Relaxed point defects in SrNb2O4 (Pmmn)

Each is one defect in a periodic cell, named by the atoms that it adds and removes. Nearby atoms may have rearranged, and its site needn't be the most stable one. Unless it was free, the lattice is the bulk crystal's, which may come from another functional.

One Sr vacancy (Nb32O64Sr15, charge -2), loosely relaxed in r2SCAN:
111
Lattice="-5.8791 0 10.178 -5.8791 0 -10.178 0 -12.5471 0" pbc="T T T"
O -5.881 -10.671 -10.161
Nb -5.874 -9.419 -8.448
O -4.408 -10.675 -7.59
O -7.344 -8.102 -7.612
O -4.409 -8.098 -7.579
Nb -5.862 -3.147 -6.831
Sr -7.264 -0.058 -6.177
Sr -7.343 -6.223 -6.089
Nb -7.346 -9.414 -5.915
Nb -4.408 -9.414 -5.927
O -8.802 -10.766 -5.08
O -5.887 -10.759 -5.066
O -2.93 -10.759 -5.066
O -8.809 -8.071 -5.074
O -5.889 -8.066 -5.064
O -2.927 -8.067 -5.064
O -5.87 -4.485 -5.106
O -2.948 -4.485 -5.106
O -5.862 -1.795 -5.112
O -2.956 -1.794 -5.111
Nb -7.35 -3.126 -4.262
Nb -4.409 -3.138 -4.267
Sr -4.409 -12.492 -4.051
Sr -4.409 -6.329 -4.082
Nb -8.806 -9.419 -3.36
Nb -5.889 -9.415 -3.355
Nb -2.927 -9.415 -3.355
O -7.342 -4.446 -2.607
O -4.41 -4.438 -2.565
O -7.361 -1.824 -2.571
O -4.409 -1.834 -2.567
O -10.287 -10.719 -2.501
O -7.352 -10.722 -2.508
O -4.408 -10.705 -2.492
O -1.465 -10.722 -2.507
O -10.287 -8.107 -2.508
O -7.348 -8.098 -2.537
O -4.408 -8.104 -2.497
O -1.468 -8.099 -2.536
Nb -8.831 -3.158 -1.737
Nb -5.876 -3.128 -1.734
Nb -2.943 -3.128 -1.735
Sr -7.347 -6.217 -1.013
Sr -1.47 -6.217 -1.013
Sr -7.599 -0.04 -0.865
Sr -1.218 -0.04 -0.865
Nb -10.288 -9.402 -0.824
Nb -7.349 -9.395 -0.825
Nb -4.408 -9.407 -0.829
Nb -1.466 -9.395 -0.824
O -8.814 -10.67 0.016
O -5.9 -10.748 0.018
O -2.917 -10.748 0.018
O -5.883 -8.053 0.017
O -2.933 -8.053 0.017
O -8.804 -8.049 0.018
O -0.012 -8.048 0.019
O -11.738 -4.505 -0.021
O -8.839 -4.504 -0.021
O -5.861 -4.489 -0.032
O -2.957 -4.489 -0.031
O -8.82 -1.891 -0.035
O -5.893 -1.791 -0.026
O -2.925 -1.792 -0.026
Nb -7.354 -3.165 0.82
Nb -1.465 -3.165 0.821
Nb -10.289 -3.119 0.832
Nb -4.409 -3.133 0.815
Sr -4.409 -12.493 0.937
Sr -10.287 -6.331 1.002
Sr -4.409 -6.325 1.007
Nb -8.822 -9.417 1.73
Nb -5.889 -9.404 1.725
Nb -2.927 -9.404 1.725
O -10.288 -4.458 2.521
O -7.339 -4.458 2.497
O -1.48 -4.459 2.498
O -4.41 -4.443 2.52
O -10.289 -1.876 2.535
O -7.345 -1.862 2.48
O -1.474 -1.862 2.48
O -4.41 -1.826 2.509
O -7.337 -10.704 2.555
O -4.408 -10.72 2.575
O -1.48 -10.704 2.556
O -7.351 -8.102 2.566
O -4.408 -8.103 2.596
Nb -8.836 -3.147 3.348
Nb -2.95 -3.138 3.349
Nb -5.869 -3.138 3.35
Sr -7.431 -0.058 4.001
Sr -7.354 -6.223 4.088
Nb -7.349 -9.414 4.263
Nb -4.408 -9.422 4.254
O -5.894 -10.767 5.098
O -5.886 -8.072 5.105
O -5.87 -4.48 5.062
O -2.95 -4.479 5.062
O -5.88 -1.782 5.052
O -2.939 -1.783 5.051
Nb -7.348 -3.126 5.916
Nb -4.41 -3.132 5.9
Sr -4.408 -12.497 6.068
Sr -4.409 -6.335 6.08
Nb -5.889 -9.419 6.819
O -4.409 -4.457 7.588
O -7.355 -4.446 7.571
O -7.336 -1.825 7.607
O -4.409 -1.839 7.607
Nb -5.865 -3.159 8.441
O -5.878 -1.891 10.143

One Nb vacancy (Nb31O64Sr16, charge +1), loosely relaxed in r2SCAN:
111
Lattice="-5.8791 0 10.178 -5.8791 0 -10.178 0 -12.5471 0" pbc="T T T"
Nb -5.881 -9.411 -8.472
O -7.267 -4.402 -7.707
O -7.266 -1.874 -7.707
O -4.412 -10.727 -7.631
O -4.411 -8.096 -7.631
O -4.411 -4.462 -7.412
O -4.414 -1.814 -7.413
Nb -5.803 -3.137 -6.73
Sr -7.347 -6.24 -6.125
Sr -7.346 -0.035 -6.125
Nb -4.411 -9.411 -5.955
Nb -7.351 -9.411 -5.932
O -8.812 -10.759 -5.081
O -5.892 -10.756 -5.09
O -8.812 -8.063 -5.08
O -5.892 -8.067 -5.09
O -5.891 -4.462 -5.061
O -2.93 -4.459 -5.064
O -5.89 -1.814 -5.063
O -2.929 -1.815 -5.064
Nb -7.369 -3.138 -4.25
Nb -4.411 -3.137 -4.214
Sr -4.411 -12.468 -4.108
Sr -4.411 -6.355 -4.108
Nb -8.812 -9.412 -3.371
Nb -5.889 -9.411 -3.378
Nb -2.933 -9.411 -3.378
O -7.343 -4.421 -2.584
O -7.343 -1.855 -2.584
O -10.291 -10.709 -2.506
O -7.35 -10.713 -2.549
O -4.41 -10.716 -2.511
O -1.472 -10.712 -2.549
O -10.29 -8.114 -2.506
O -7.35 -8.111 -2.549
O -4.411 -8.106 -2.511
O -4.41 -4.459 -2.548
O -10.29 -4.409 -2.477
O -10.29 -1.867 -2.477
O -4.411 -1.815 -2.548
Nb -8.752 -3.137 -1.689
Nb -5.851 -3.138 -1.726
Nb -2.969 -3.137 -1.726
Sr -7.315 -6.263 -1.023
Sr -1.507 -6.263 -1.023
Sr -7.315 -0.012 -1.023
Sr -1.506 -0.012 -1.023
Nb -10.29 -9.411 -0.834
Nb -7.357 -9.412 -0.838
Nb -4.411 -9.411 -0.844
Nb -1.465 -9.411 -0.838
O -8.688 -4.462 -0.093
O -0.136 -4.463 -0.093
O -8.687 -1.812 -0.093
O -0.134 -1.813 -0.092
O -8.818 -10.761 0.008
O -5.885 -10.753 0.011
O -2.936 -10.752 0.011
O -0.004 -10.76 0.008
O -8.818 -8.062 0.008
O -5.886 -8.071 0.011
O -2.936 -8.07 0.011
O -0.004 -8.062 0.009
O -5.857 -4.457 -0.009
O -2.966 -4.456 -0.009
O -5.856 -1.818 -0.009
O -2.965 -1.819 -0.009
Nb -7.332 -3.138 0.761
Nb -1.488 -3.137 0.763
Nb -4.411 -3.137 0.851
Sr -4.411 -12.468 1.019
Sr -4.411 -6.355 1.019
Sr -10.292 -6.107 0.994
Sr -10.292 -0.17 0.994
Nb -8.821 -9.411 1.706
Nb -5.891 -9.411 1.72
Nb -2.931 -9.411 1.72
O -7.348 -10.715 2.545
O -1.474 -10.715 2.545
O -7.348 -8.108 2.545
O -1.474 -8.107 2.546
O -7.434 -4.401 2.47
O -4.411 -4.438 2.542
O -7.434 -1.875 2.471
O -4.411 -1.837 2.542
O -4.411 -10.713 2.589
O -4.412 -8.11 2.589
Nb -8.899 -3.139 3.448
Nb -5.897 -3.138 3.352
Nb -2.925 -3.138 3.352
Sr -7.354 -6.241 4.052
Sr -7.353 -0.035 4.052
Nb -7.35 -9.411 4.246
Nb -4.411 -9.411 4.252
O -8.809 -10.756 5.087
O -5.89 -10.759 5.098
O -8.809 -8.067 5.087
O -5.89 -8.063 5.098
O -5.867 -4.471 5.07
O -2.955 -4.47 5.071
O -5.866 -1.804 5.071
O -2.955 -1.806 5.071
Nb -7.331 -3.137 5.927
Nb -4.411 -3.138 5.949
Sr -4.411 -12.484 6.119
Sr -4.412 -6.338 6.119
Nb -5.889 -9.411 6.806
O -7.35 -8.109 7.628
O -7.357 -4.419 7.593
O -7.356 -1.856 7.593
Nb -5.949 -3.137 8.488

One Nb vacancy (Nb31O64Sr16, charge -1), loosely relaxed in r2SCAN:
111
Lattice="-5.8791 0 10.178 -5.8791 0 -10.178 0 -12.5471 0" pbc="T T T"
Nb -5.881 -9.411 -8.472
O -4.411 -10.726 -7.636
O -4.411 -8.097 -7.636
O -4.41 -4.447 -7.47
O -4.409 -1.829 -7.469
Nb -5.829 -3.137 -6.799
Sr -7.341 -6.215 -6.115
Sr -7.341 -0.06 -6.115
Nb -4.411 -9.411 -5.957
Nb -7.35 -9.411 -5.93
O -8.814 -10.759 -5.079
O -5.889 -10.754 -5.089
O -8.813 -8.064 -5.079
O -5.889 -8.068 -5.089
O -5.889 -4.478 -5.076
O -2.933 -4.477 -5.075
O -5.889 -1.797 -5.076
O -2.932 -1.799 -5.075
Nb -7.354 -3.138 -4.254
Nb -4.411 -3.138 -4.241
Sr -4.411 -12.496 -4.113
Sr -4.411 -6.327 -4.113
Nb -8.811 -9.411 -3.37
Nb -5.888 -9.411 -3.377
Nb -2.933 -9.411 -3.377
O -4.411 -4.457 -2.554
O -7.334 -4.428 -2.587
O -7.334 -1.848 -2.587
O -4.411 -1.818 -2.554
O -10.29 -10.71 -2.508
O -7.349 -10.714 -2.547
O -4.411 -10.718 -2.515
O -1.472 -10.714 -2.546
O -10.29 -8.113 -2.508
O -7.349 -8.109 -2.547
O -4.41 -8.105 -2.515
O -1.472 -8.108 -2.546
O -10.288 -4.42 -2.483
O -10.288 -1.856 -2.483
Nb -8.753 -3.138 -1.685
Nb -5.854 -3.138 -1.719
Nb -2.966 -3.138 -1.716
Sr -7.309 -6.237 -1.017
Sr -1.509 -6.236 -1.015
Sr -7.309 -0.038 -1.018
Sr -1.508 -0.04 -1.014
Nb -10.289 -9.411 -0.833
Nb -7.356 -9.411 -0.837
Nb -4.41 -9.411 -0.844
Nb -1.466 -9.411 -0.836
O -8.695 -4.483 -0.108
O -0.12 -4.477 -0.104
O -8.695 -1.792 -0.107
O -0.119 -1.799 -0.104
O -8.816 -10.757 0.007
O -5.883 -10.751 0.012
O -2.938 -10.751 0.012
O -0.005 -10.757 0.007
O -8.816 -8.066 0.007
O -5.883 -8.072 0.012
O -2.938 -8.072 0.012
O -0.004 -8.065 0.007
O -5.858 -4.474 -0.005
O -2.966 -4.479 -0.004
O -5.857 -1.801 -0.005
O -2.966 -1.796 -0.004
Nb -7.363 -3.138 0.819
Nb -1.457 -3.137 0.822
Nb -4.41 -3.138 0.851
Sr -4.411 -12.498 1.02
Sr -4.411 -6.325 1.02
Sr -10.289 -6.036 0.975
Sr -10.289 -0.24 0.975
Nb -8.82 -9.411 1.706
Nb -5.891 -9.411 1.72
Nb -2.931 -9.411 1.721
O -7.348 -10.715 2.55
O -7.348 -8.107 2.55
O -7.368 -4.432 2.487
O -1.461 -4.435 2.49
O -7.368 -1.843 2.486
O -1.46 -1.841 2.491
O -4.411 -10.713 2.586
O -1.474 -10.715 2.55
O -4.411 -8.109 2.587
O -1.474 -8.107 2.55
O -4.414 -4.446 2.551
O -4.413 -1.829 2.551
Nb -8.881 -3.138 3.385
Nb -5.884 -3.137 3.368
Nb -2.943 -3.138 3.37
Sr -7.36 -6.215 4.061
Sr -7.36 -0.06 4.061
Nb -7.35 -9.411 4.248
Nb -4.411 -9.411 4.251
O -8.812 -10.754 5.088
O -5.889 -10.759 5.099
O -8.811 -8.068 5.088
O -5.888 -8.063 5.099
O -5.869 -4.481 5.087
O -2.954 -4.481 5.087
O -5.869 -1.794 5.087
O -2.954 -1.794 5.087
Nb -7.346 -3.138 5.925
Nb -4.412 -3.138 5.961
Sr -4.411 -12.506 6.121
Sr -4.411 -6.317 6.121
Nb -5.89 -9.411 6.808
O -7.366 -4.426 7.591
O -7.366 -1.849 7.591
Nb -5.949 -3.138 8.495

One Nb vacancy (Nb31O64Sr16, charge -3), loosely relaxed in r2SCAN:
111
Lattice="-5.8791 0 10.178 -5.8791 0 -10.178 0 -12.5471 0" pbc="T T T"
Nb -5.879 -9.411 -8.473
O -4.411 -10.721 -7.636
O -4.411 -8.101 -7.636
O -4.411 -4.483 -7.424
O -4.411 -1.792 -7.424
Nb -5.84 -3.138 -6.81
Sr -7.326 -6.194 -6.109
Sr -7.326 -0.081 -6.109
Nb -4.411 -9.411 -5.955
Nb -7.348 -9.411 -5.931
O -8.811 -10.755 -5.084
O -5.887 -10.753 -5.087
O -8.81 -8.067 -5.084
O -5.886 -8.069 -5.087
O -5.889 -4.488 -5.064
O -2.933 -4.488 -5.064
O -5.889 -1.787 -5.064
O -2.933 -1.787 -5.064
Nb -7.356 -3.138 -4.24
Nb -4.411 -3.138 -4.239
Sr -4.411 -12.519 -4.105
Sr -4.411 -6.303 -4.105
Nb -8.81 -9.411 -3.372
Nb -5.887 -9.411 -3.376
Nb -2.934 -9.411 -3.376
O -7.345 -4.448 -2.592
O -7.345 -1.828 -2.593
O -10.29 -10.71 -2.516
O -7.35 -10.714 -2.545
O -4.411 -10.717 -2.516
O -1.472 -10.714 -2.545
O -10.29 -8.112 -2.516
O -7.349 -8.109 -2.545
O -4.41 -8.105 -2.515
O -1.471 -8.109 -2.545
O -4.412 -4.457 -2.547
O -4.412 -1.818 -2.547
Nb -8.835 -3.138 -1.683
Nb -5.872 -3.138 -1.715
Nb -2.95 -3.138 -1.716
Sr -7.332 -6.205 -1.012
Sr -1.491 -6.205 -1.012
Sr -7.332 -0.071 -1.012
Sr -1.49 -0.07 -1.012
Nb -10.29 -9.411 -0.835
Nb -7.356 -9.411 -0.837
Nb -4.411 -9.411 -0.844
Nb -1.466 -9.411 -0.837
O -8.716 -4.489 -0.074
O -0.108 -4.487 -0.075
O -8.716 -1.786 -0.073
O -0.108 -1.789 -0.075
O -8.818 -10.75 0.005
O -5.885 -10.75 0.01
O -2.938 -10.75 0.01
O -0.004 -10.75 0.005
O -8.818 -8.072 0.005
O -5.884 -8.072 0.01
O -2.937 -8.073 0.011
O -0.004 -8.072 0.006
O -5.856 -4.493 -0.01
O -2.968 -4.495 -0.011
O -5.856 -1.782 -0.01
O -2.968 -1.78 -0.011
Nb -7.387 -3.138 0.827
Nb -4.411 -3.138 0.837
Nb -1.436 -3.138 0.823
Sr -4.412 -12.519 1.008
Sr -4.412 -6.304 1.008
Sr -10.292 -5.96 0.988
Sr -10.291 -0.316 0.988
Nb -8.822 -9.411 1.705
Nb -5.892 -9.411 1.718
Nb -2.93 -9.411 1.719
O -4.41 -4.45 2.54
O -7.346 -4.446 2.503
O -1.473 -4.446 2.502
O -7.346 -1.829 2.503
O -4.41 -1.825 2.54
O -1.472 -1.83 2.502
O -7.349 -10.716 2.551
O -4.411 -10.714 2.58
O -1.474 -10.715 2.551
O -7.349 -8.107 2.551
O -4.411 -8.108 2.581
O -1.473 -8.107 2.551
Nb -8.856 -3.138 3.367
Nb -5.876 -3.137 3.365
Nb -2.943 -3.138 3.364
Sr -7.375 -6.194 4.07
Sr -7.375 -0.081 4.07
Nb -7.352 -9.411 4.247
Nb -4.411 -9.411 4.247
O -8.814 -10.753 5.091
O -5.89 -10.755 5.095
O -8.814 -8.07 5.091
O -5.89 -8.067 5.095
O -5.87 -4.493 5.077
O -2.952 -4.494 5.076
O -5.869 -1.782 5.077
O -2.951 -1.782 5.076
Nb -7.346 -3.138 5.937
Nb -4.41 -3.138 5.935
Sr -4.411 -12.517 6.095
Sr -4.411 -6.305 6.095
Nb -5.889 -9.411 6.806
O -7.359 -4.451 7.583
O -4.411 -4.456 7.626
O -7.358 -1.825 7.584
O -4.41 -1.82 7.626
Nb -5.868 -3.138 8.493

One Nb vacancy (Nb31O64Sr16, charge -2, atomic moments summing to 0.8 μB), loosely relaxed in r2SCAN:
111
Lattice="-5.8791 0 10.178 -5.8791 0 -10.178 0 -12.5471 0" pbc="T T T"
Nb -5.879 -9.411 -8.474
O -4.411 -10.723 -7.635
O -4.41 -8.1 -7.636
O -4.406 -4.481 -7.427
O -4.405 -1.795 -7.427
Nb -5.832 -3.138 -6.796
Sr -7.331 -6.206 -6.11
Sr -7.332 -0.07 -6.11
Nb -4.41 -9.411 -5.956
Nb -7.347 -9.411 -5.932
O -8.812 -10.757 -5.085
O -5.887 -10.754 -5.088
O -8.811 -8.066 -5.085
O -5.887 -8.068 -5.088
O -5.89 -4.482 -5.063
O -2.936 -4.48 -5.061
O -5.889 -1.794 -5.063
O -2.935 -1.795 -5.061
Nb -7.361 -3.138 -4.241
Nb -4.413 -3.138 -4.227
Sr -4.41 -12.508 -4.105
Sr -4.41 -6.315 -4.104
Nb -8.81 -9.411 -3.375
Nb -5.888 -9.411 -3.377
Nb -2.932 -9.411 -3.377
O -7.348 -4.435 -2.584
O -7.348 -1.84 -2.584
O -10.29 -10.71 -2.516
O -7.35 -10.714 -2.549
O -4.411 -10.717 -2.516
O -1.471 -10.715 -2.547
O -10.29 -8.113 -2.516
O -7.35 -8.108 -2.548
O -4.411 -8.106 -2.515
O -1.471 -8.108 -2.547
O -4.412 -4.46 -2.542
O -10.288 -4.445 -2.535
O -10.287 -1.83 -2.535
O -4.412 -1.815 -2.542
Nb -8.82 -3.138 -1.682
Nb -5.867 -3.138 -1.718
Nb -2.955 -3.138 -1.717
Sr -7.321 -6.222 -1.017
Sr -1.495 -6.22 -1.012
Sr -7.321 -0.054 -1.017
Sr -1.495 -0.056 -1.012
Nb -10.289 -9.411 -0.837
Nb -7.355 -9.411 -0.839
Nb -4.41 -9.411 -0.845
Nb -1.466 -9.411 -0.839
O -8.7 -4.503 -0.083
O -0.109 -4.489 -0.081
O -8.7 -1.772 -0.083
O -0.109 -1.786 -0.081
O -8.817 -10.752 0.004
O -5.884 -10.751 0.009
O -2.937 -10.751 0.01
O -0.004 -10.752 0.004
O -8.816 -8.071 0.004
O -5.884 -8.072 0.009
O -2.937 -8.072 0.01
O -0.004 -8.07 0.005
O -5.859 -4.479 -0.008
O -2.966 -4.484 -0.007
O -5.859 -1.797 -0.008
O -2.966 -1.791 -0.007
Nb -7.378 -3.138 0.808
Nb -4.412 -3.138 0.843
Nb -1.443 -3.138 0.814
Sr -4.411 -12.508 1.009
Sr -4.411 -6.315 1.009
Sr -10.286 -6.004 0.986
Sr -10.286 -0.272 0.986
Nb -8.822 -9.411 1.704
Nb -5.892 -9.411 1.717
Nb -2.93 -9.411 1.718
O -7.349 -10.716 2.549
O -1.473 -10.716 2.549
O -7.348 -8.107 2.549
O -1.473 -8.107 2.549
O -7.371 -4.434 2.493
O -4.414 -4.449 2.543
O -1.459 -4.437 2.499
O -7.371 -1.842 2.493
O -4.414 -1.826 2.543
O -1.458 -1.839 2.499
O -4.411 -10.714 2.58
O -4.411 -8.108 2.58
Nb -8.876 -3.138 3.388
Nb -5.882 -3.138 3.363
Nb -2.944 -3.138 3.365
Sr -7.371 -6.205 4.064
Sr -7.371 -0.07 4.064
Nb -7.352 -9.411 4.246
Nb -4.411 -9.411 4.246
O -8.813 -10.754 5.089
O -5.89 -10.757 5.093
O -8.812 -8.068 5.089
O -5.89 -8.065 5.093
O -5.872 -4.488 5.076
O -2.954 -4.489 5.078
O -5.872 -1.788 5.077
O -2.953 -1.787 5.078
Nb -7.342 -3.138 5.938
Nb -4.412 -3.138 5.936
Sr -4.413 -12.51 6.101
Sr -4.413 -6.313 6.101
Nb -5.89 -9.411 6.804
O -7.355 -4.437 7.594
O -7.355 -1.838 7.595
Nb -5.883 -3.138 8.5

One Nb vacancy (Nb31O64Sr16, charge -4, atomic moments summing to 0.8 μB), loosely relaxed in r2SCAN:
111
Lattice="-5.8791 0 10.178 -5.8791 0 -10.178 0 -12.5471 0" pbc="T T T"
Nb -5.878 -9.411 -8.474
O -4.412 -10.72 -7.636
O -4.411 -8.103 -7.636
O -4.411 -4.52 -7.4
O -4.411 -1.754 -7.4
Nb -5.846 -3.137 -6.817
Sr -7.314 -6.182 -6.108
Sr -7.315 -0.093 -6.107
Nb -4.411 -9.411 -5.955
Nb -7.348 -9.411 -5.932
O -8.811 -10.756 -5.085
O -5.887 -10.751 -5.086
O -2.937 -10.751 -5.087
O -8.81 -8.066 -5.086
O -5.886 -8.071 -5.086
O -5.887 -4.497 -5.056
O -2.935 -4.496 -5.056
O -5.887 -1.778 -5.056
O -2.934 -1.78 -5.056
Nb -7.351 -3.137 -4.237
Nb -4.41 -3.138 -4.238
Sr -4.411 -12.532 -4.099
Sr -4.411 -6.291 -4.1
Nb -8.809 -9.411 -3.374
Nb -5.889 -9.411 -3.375
Nb -2.931 -9.411 -3.375
O -7.338 -4.456 -2.596
O -7.338 -1.818 -2.596
O -10.29 -10.71 -2.52
O -7.351 -10.714 -2.544
O -4.411 -10.716 -2.517
O -1.471 -10.715 -2.544
O -10.29 -8.112 -2.52
O -7.351 -8.108 -2.544
O -4.41 -8.106 -2.516
O -1.471 -8.108 -2.544
O -4.411 -4.458 -2.543
O -4.41 -1.818 -2.543
Nb -8.846 -3.137 -1.686
Nb -5.875 -3.138 -1.713
Nb -2.945 -3.138 -1.713
Sr -7.332 -6.193 -1.011
Sr -1.489 -6.194 -1.011
Sr -7.332 -0.082 -1.011
Sr -1.489 -0.082 -1.011
Nb -10.29 -9.411 -0.837
Nb -7.355 -9.411 -0.838
Nb -4.411 -9.411 -0.844
Nb -1.466 -9.412 -0.838
O -8.717 -4.515 -0.077
O -0.104 -4.512 -0.077
O -8.718 -1.761 -0.077
O -0.105 -1.763 -0.078
O -8.817 -10.747 0.004
O -5.885 -10.749 0.01
O -2.938 -10.75 0.01
O -0.005 -10.747 0.004
O -8.817 -8.076 0.004
O -5.884 -8.073 0.01
O -2.938 -8.074 0.01
O -0.005 -8.075 0.004
O -5.854 -4.5 -0.011
O -2.969 -4.502 -0.012
O -5.854 -1.776 -0.011
O -2.969 -1.773 -0.011
Nb -7.401 -3.138 0.834
Nb -4.41 -3.138 0.833
Nb -1.424 -3.138 0.832
Sr -4.412 -12.53 1.005
Sr -4.412 -6.292 1.005
Sr -10.29 -5.945 0.993
Sr -10.291 -0.33 0.993
Nb -8.824 -9.411 1.704
Nb -5.892 -9.411 1.717
Nb -2.931 -9.411 1.718
O -7.338 -4.452 2.504
O -4.41 -4.452 2.538
O -1.482 -4.452 2.503
O -7.338 -1.823 2.504
O -4.41 -1.823 2.538
O -1.482 -1.823 2.503
O -7.35 -10.715 2.552
O -4.412 -10.715 2.578
O -1.474 -10.715 2.552
O -7.349 -8.107 2.552
O -4.412 -8.108 2.578
O -1.473 -8.107 2.552
Nb -8.852 -3.138 3.36
Nb -5.878 -3.138 3.361
Nb -2.942 -3.137 3.361
Sr -7.386 -6.182 4.071
Sr -7.387 -0.093 4.071
Nb -7.353 -9.411 4.247
Nb -4.411 -9.411 4.245
O -5.892 -10.756 5.093
O -8.815 -8.072 5.091
O -5.891 -8.066 5.093
O -5.871 -4.498 5.074
O -2.95 -4.497 5.074
O -5.871 -1.778 5.074
O -2.95 -1.777 5.074
Nb -7.349 -3.138 5.941
Nb -4.411 -3.138 5.931
Sr -4.412 -12.527 6.088
Sr -4.411 -6.295 6.088
Nb -5.892 -9.411 6.804
O -7.362 -4.459 7.58
O -4.41 -4.461 7.613
O -7.362 -1.818 7.581
O -4.41 -1.814 7.613
Nb -5.854 -3.138 8.492

One O vacancy (Nb32O63Sr16, charge -2, atomic moments summing to 1.5 μB), loosely relaxed in r2SCAN:
111
Lattice="-5.8791 0 10.178 -5.8791 0 -10.178 0 -12.5471 0" pbc="T T T"
Nb -5.913 -9.392 -8.454
O -4.405 -8.129 -7.58
Nb -5.871 -3.148 -6.823
Sr -7.356 -6.236 -6.088
Sr -7.31 -0.029 -6.114
Nb -4.404 -9.499 -5.96
Nb -7.345 -9.413 -5.928
O -8.81 -10.759 -5.072
O -8.811 -8.065 -5.063
O -5.896 -8.072 -5.088
O -5.874 -4.487 -5.11
O -5.869 -1.81 -5.112
O -5.915 -10.773 -5.042
Nb -7.351 -3.138 -4.262
Nb -4.411 -3.146 -4.268
Sr -4.409 -12.483 -4.111
Sr -4.41 -6.361 -4.119
Nb -8.808 -9.414 -3.354
Nb -5.886 -9.409 -3.367
Nb -2.929 -9.408 -3.366
O -4.41 -4.45 -2.569
O -7.354 -4.436 -2.592
O -7.349 -1.832 -2.592
O -4.41 -1.835 -2.573
O -10.287 -10.722 -2.491
O -7.349 -10.72 -2.529
O -4.407 -10.716 -2.498
O -1.467 -10.719 -2.527
O -10.285 -8.112 -2.494
O -7.349 -8.097 -2.539
O -4.409 -8.098 -2.508
O -1.465 -8.095 -2.538
Nb -8.831 -3.13 -1.731
Nb -5.87 -3.136 -1.736
Nb -2.949 -3.135 -1.737
Sr -7.35 -6.231 -1.009
Sr -1.466 -6.229 -1.008
Sr -7.386 -0.035 -0.995
Sr -1.433 -0.034 -0.992
Nb -10.286 -9.414 -0.802
Nb -7.346 -9.404 -0.83
Nb -4.408 -9.403 -0.84
Nb -1.469 -9.403 -0.829
O -8.796 -10.765 0.036
O -5.882 -10.752 0.013
O -2.935 -10.751 0.014
O -0.021 -10.762 0.033
O -5.884 -8.05 0.008
O -8.807 -8.034 -0.014
O -2.933 -8.05 0.009
O -8.832 -4.475 -0.022
O -5.87 -4.476 -0.023
O -2.949 -4.475 -0.023
O -11.742 -1.789 -0.011
O -8.834 -1.791 -0.012
O -5.872 -1.79 -0.025
O -2.946 -1.789 -0.025
Nb -10.289 -3.131 0.824
Nb -7.353 -3.135 0.826
Nb -4.41 -3.131 0.82
Nb -1.467 -3.135 0.826
Sr -4.41 -12.472 0.998
Sr -10.284 -6.36 1.016
Sr -4.41 -6.336 1.007
Sr -10.289 -12.38 1.202
Nb -8.783 -9.398 1.728
Nb -5.881 -9.398 1.725
Nb -2.937 -9.398 1.726
O -7.312 -10.721 2.548
O -1.498 -10.718 2.546
O -10.29 -4.453 2.52
O -7.345 -4.444 2.495
O -4.41 -4.438 2.522
O -1.475 -4.443 2.495
O -10.289 -1.853 2.535
O -7.355 -1.838 2.495
O -4.41 -1.826 2.52
O -1.465 -1.838 2.496
O -4.408 -10.711 2.592
O -7.314 -8.077 2.575
O -4.409 -8.09 2.602
O -1.505 -8.075 2.576
Nb -8.83 -3.148 3.354
Nb -5.872 -3.134 3.354
Nb -2.949 -3.134 3.354
Sr -7.341 -6.237 4.09
Sr -7.387 -0.029 4.064
Nb -7.348 -9.414 4.253
Nb -4.408 -9.409 4.26
O -8.775 -10.774 5.141
O -5.884 -10.761 5.107
O -8.8 -8.073 5.091
O -5.883 -8.063 5.115
O -8.827 -4.487 5.068
O -5.867 -4.478 5.068
O -2.954 -4.478 5.068
O -8.83 -1.809 5.064
O -5.875 -1.791 5.063
O -2.944 -1.793 5.063
Nb -7.35 -3.137 5.915
Nb -4.411 -3.133 5.909
Sr -4.408 -12.479 6.082
Sr -4.409 -6.342 6.106
Nb -5.886 -9.414 6.825
O -7.344 -4.436 7.586
O -4.409 -4.437 7.612
O -7.349 -1.83 7.586
O -4.408 -1.827 7.608
Nb -5.868 -3.13 8.447
O -5.884 -8.032 10.163
O -5.867 -4.475 10.156
